Relaxed structures from a DFT study of an O vacancy holding one H in amorphous In-Ga-Zn oxide (In:Ga:Zn = 1:3:2)

They can include metastable forms and reference structures, such as a clean host or a free molecule. Learned potentials proposed many of the starting structures, and made any amorphous part.

A periodic cell (Ga36HIn12O95Zn24, charge +1), relaxed in r2SCAN:
168
Lattice="12.8947 0 0 0 12.8947 0 0 0 12.8947" pbc="T T T"
Ga 10.683 4.314 0.125
O 6.689 10.093 0.114
O 9.419 10.783 0.146
O 11.686 0.198 0.163
O 6.259 6.988 0.286
O 11.168 8.456 0.316
O 9.349 3.01 0.467
O 6.385 12.823 0.561
O 6.764 3.145 0.689
O 3.266 7.387 0.66
Zn 3.451 3.154 0.829
Ga 0.684 4.932 0.921
O 12.211 3.716 1.037
In 5.087 8.577 1.058
O 4.172 10.429 1.195
Zn 2.317 11.146 1.248
In 6.409 5.116 1.34
O 0.9 9.708 1.271
Ga 7.7 11.512 1.324
O 10.243 5.661 1.419
Ga 6.148 1.485 1.484
O 8.997 0.065 1.6
O 0.264 6.604 1.579
Ga 11.405 7.076 1.633
Ga 10.069 9.649 1.561
O 2.222 4.374 1.723
Zn 1.781 7.91 1.746
Ga 10.783 12.573 1.71
O 0.94 1.546 1.948
O 4.489 1.996 2.124
Zn 8.937 1.966 2.171
O 11.291 10.889 2.201
O 8.402 9.907 2.354
O 4.994 4.668 2.811
In 12.207 2.55 2.877
O 7.824 5.4 2.893
O 10.923 8.345 2.883
Zn 4.637 11.484 2.905
O 2.852 12.203 2.87
O 7.189 1.6 3.037
O 4.99 7.825 3.046
O 6.515 11.537 3.008
Ga 9.623 4.992 3.072
O 11.261 0.63 3.229
Zn 2.311 1.139 3.236
O 10.043 3.173 3.349
In 12.705 9.787 3.287
Ga 1.912 4.348 3.523
O 1.486 8.563 3.597
Ga 4.665 3.021 3.67
Ga 4.456 6.192 3.682
O 0.112 4.313 3.776
O 2.667 5.945 4.02
Ga 7.671 10.389 3.999
O 2.843 2.902 4.149
O 0.651 11.505 4.207
O 10.736 5.891 4.268
Ga 12.432 0.034 4.539
Ga 7.32 0.469 4.495
O 8.568 11.974 4.519
O 0.309 1.659 4.643
Zn 4.58 8.88 4.616
Zn 7.236 5.709 4.738
O 4.054 10.711 4.729
Ga 1.807 7.362 4.918
Ga 2.406 11.556 4.895
In 10.441 7.86 4.987
O 5.505 2.43 5.135
O 8.967 9.458 5.196
O 11.635 9.657 5.191
Ga 12.195 5.045 5.303
O 5.368 5.905 5.269
Zn 9.485 2.892 5.35
O 6.417 9.506 5.406
O 2.711 0.397 5.519
O 8.241 4.372 5.71
O 0.378 6.614 5.745
O 8.32 6.993 5.717
In 10.044 11.171 5.69
O 3.396 7.848 5.8
O 6.094 12.62 5.806
O 8.139 1.522 5.867
O 11.729 12.277 6.15
In 1.438 2.188 6.263
Zn 6.883 3.163 6.291
O 10.837 4.024 6.262
Ga 7.745 8.572 6.337
Zn 5.269 10.925 6.309
In 4.432 1.142 6.423
Zn 12.84 10.414 6.489
O 1.83 10.578 6.511
O 0.431 4.081 6.649
Ga 4.341 6.496 6.681
Zn 9.429 5.582 6.811
O 10.782 7.117 6.933
O 3.199 2.655 7.148
In 7.377 0.163 7.521
Zn 1.111 5.732 7.451
O 9.222 11.825 7.537
O 3.069 5.518 7.559
O 0.019 1.628 7.739
Ga 11.804 3.196 7.683
Zn 11.252 0.275 7.846
O 6.378 3.742 8.031
O 4.404 10.51 7.987
O 10.346 1.96 8.124
O 5.487 6.918 8.064
O 8.315 8.89 8.082
Ga 2.628 10.009 8.052
O 5.434 0.947 8.181
O 12.374 9.571 8.212
Ga 11.854 7.753 8.268
Ga 3.193 3.923 8.437
Zn 6.8 5.461 8.673
O 8.727 5.926 8.746
O 2.828 8.317 8.714
Ga 8.557 10.633 8.776
O 6.838 11.243 8.801
O 0.335 6.708 8.874
O 7.739 1.347 9.137
Ga 6.117 2.325 9.216
O 11.638 4.247 9.174
Ga 4.338 7.522 9.407
Ga 8.958 7.669 9.354
Zn 0.505 0.963 9.518
O 1.751 3.595 9.51
O 12 12.342 9.456
Ga 9.348 1.962 9.641
Ga 5.371 10.483 9.578
O 1.758 10.71 9.599
Ga 12.785 10.678 9.641
O 10.72 7.784 9.741
O 2.365 0.54 9.802
O 4.365 3.349 9.777
Zn 10.05 4.985 9.976
Zn 1.598 7.553 10.074
O 5.474 8.666 10.38
O 9.287 10.541 10.384
Zn 2.815 2.247 10.582
O 8.917 3.527 10.591
O 6.197 5.702 10.569
O 3.318 6.542 10.597
In 0.154 4.148 10.679
Ga 2.673 11.924 10.748
O 4.441 11.354 10.909
O 8.182 7.934 11.018
O 9.786 0.865 11.064
O 6.39 2.73 11.081
O 0.154 1.977 11.206
Ga 5.26 4.213 11.155
Ga 6.51 7.33 11.368
Zn 11.571 7.352 11.407
O 12.186 10.544 11.389
In 10.54 11.859 11.451
H 11.129 3.318 11.647
O 11.171 5.498 11.621
O 0.5 8.038 11.559
Zn 8.247 9.733 11.85
Zn 11.187 1.781 12.026
Ga 7.966 2.931 12.081
O 1.383 5.156 12.123
Ga 3.069 6.018 12.334
O 2.869 1.948 12.434
O 1.9 11.984 12.433
Ga 12.83 9.396 12.641
O 4.413 4.696 12.71
Zn 5.245 11.432 12.668
In 1.056 0.977 12.876

A periodic cell (Ga36HIn12O95Zn24, charge +1), relaxed in HSE06:
168
Lattice="12.8947 0 0 0 12.8947 0 0 0 12.8947" pbc="T T T"
O 6.692 10.078 0.135
O 11.667 0.212 0.181
Ga 10.629 4.439 0.16
O 9.418 10.805 0.169
O 6.243 6.973 0.284
O 9.502 2.926 0.36
O 11.139 8.491 0.366
O 6.421 12.827 0.547
O 3.246 7.366 0.642
O 6.909 3.18 0.694
Zn 3.435 3.136 0.802
Ga 0.658 4.93 0.902
O 12.149 3.772 1.061
In 5.064 8.552 1.061
O 4.178 10.41 1.207
O 0.883 9.701 1.259
Zn 2.322 11.127 1.261
Ga 7.712 11.515 1.333
In 6.452 5.128 1.357
Ga 6.215 1.496 1.459
O 10.221 5.692 1.526
O 0.232 6.603 1.545
O 9.009 0.073 1.62
Ga 10.071 9.674 1.585
O 2.197 4.372 1.692
Ga 11.385 7.101 1.665
Zn 1.751 7.9 1.72
Ga 10.79 12.582 1.725
O 0.909 1.571 1.905
O 4.565 2.038 2.046
Zn 8.971 1.975 2.166
O 11.292 10.905 2.239
O 8.408 9.919 2.37
O 5.014 4.678 2.79
In 12.204 2.563 2.862
O 7.822 5.413 2.919
O 10.94 8.362 2.923
Zn 4.631 11.479 2.914
O 2.846 12.219 2.879
O 7.214 1.602 3.03
O 4.975 7.814 3.043
O 6.518 11.549 3.009
O 11.278 0.655 3.234
Ga 9.613 5.003 3.156
Zn 2.218 1.127 3.256
In 12.703 9.788 3.301
O 10.04 3.18 3.361
Ga 1.917 4.327 3.495
Ga 4.685 3.01 3.619
O 1.455 8.536 3.583
Ga 4.451 6.179 3.677
O 0.123 4.282 3.798
O 2.664 5.924 3.994
Ga 7.669 10.405 4.005
O 2.872 2.886 4.077
O 0.661 11.496 4.22
O 10.737 5.9 4.328
Ga 12.441 0.029 4.527
Ga 7.326 0.476 4.495
O 8.568 11.981 4.53
O 0.402 1.617 4.601
Zn 4.588 8.867 4.625
O 4.046 10.697 4.728
Zn 7.222 5.736 4.76
Ga 1.803 7.338 4.89
Ga 2.412 11.558 4.921
In 10.448 7.883 5.002
O 5.511 2.437 5.1
O 8.97 9.47 5.2
O 11.629 9.681 5.2
Ga 12.205 5.035 5.316
O 5.346 5.896 5.27
Zn 9.492 2.891 5.383
O 6.424 9.516 5.405
O 2.723 0.378 5.574
O 8.253 4.384 5.688
O 0.393 6.588 5.732
O 8.306 7.015 5.729
In 10.035 11.179 5.7
O 3.385 7.819 5.778
O 6.09 12.623 5.8
O 8.131 1.523 5.874
O 11.711 12.299 6.124
In 1.432 2.168 6.281
Zn 6.888 3.171 6.269
O 10.85 4.027 6.286
Ga 7.756 8.598 6.344
Zn 5.259 10.926 6.31
In 4.448 1.165 6.396
Zn 12.842 10.429 6.491
O 1.832 10.578 6.527
O 0.436 4.064 6.662
Ga 4.32 6.482 6.683
Zn 9.433 5.605 6.799
O 10.778 7.148 6.929
O 3.209 2.675 7.094
Zn 1.112 5.739 7.447
In 7.363 0.15 7.512
O 9.192 11.814 7.527
O 3.066 5.498 7.577
O 0.032 1.635 7.75
Ga 11.82 3.217 7.714
Zn 11.289 0.288 7.829
O 6.436 3.741 8.031
O 4.393 10.496 7.993
O 5.452 0.984 8.148
O 10.369 1.965 8.109
O 5.452 6.905 8.069
O 8.307 8.907 8.089
Ga 2.618 10 8.068
O 12.379 9.587 8.206
Ga 11.842 7.783 8.264
Ga 3.209 3.894 8.425
Zn 6.798 5.479 8.666
O 8.726 5.94 8.732
O 2.811 8.31 8.722
O 0.323 6.741 8.833
Ga 8.545 10.645 8.793
O 6.82 11.234 8.801
O 7.749 1.305 9.138
Ga 6.16 2.331 9.206
O 11.686 4.268 9.217
Ga 4.309 7.509 9.414
Ga 8.953 7.673 9.351
O 12.02 12.32 9.416
Zn 0.542 0.884 9.503
O 1.799 3.487 9.502
Ga 9.366 1.911 9.611
Ga 5.362 10.463 9.578
O 1.748 10.677 9.625
O 10.705 7.865 9.722
Ga 12.773 10.662 9.651
O 2.404 0.474 9.788
O 4.402 3.335 9.756
Zn 10.038 4.974 9.979
Zn 1.557 7.531 10.083
O 5.444 8.65 10.382
O 9.265 10.614 10.405
Zn 2.917 2.155 10.554
O 8.97 3.463 10.562
O 6.191 5.712 10.565
O 3.282 6.536 10.601
In 0.226 3.95 10.681
Ga 2.68 11.874 10.764
O 4.45 11.33 10.922
O 8.148 7.979 10.989
O 9.835 0.877 11.055
O 6.422 2.746 11.079
Ga 5.276 4.215 11.139
O 0.112 1.844 11.195
Ga 6.506 7.335 11.366
Zn 11.475 7.346 11.41
O 12.18 10.563 11.402
In 10.546 11.882 11.486
O 0.408 8.014 11.551
H 11.441 3.528 11.661
O 10.618 5.692 11.712
Zn 8.252 9.755 11.859
Ga 8.022 2.925 12.047
Zn 11.142 1.866 12.074
O 1.335 5.136 12.094
Ga 3.048 5.984 12.325
O 2.811 1.949 12.411
O 1.915 11.969 12.445
Ga 12.792 9.383 12.643
O 4.391 4.669 12.672
Zn 5.269 11.415 12.679
In 1.035 0.932 12.864
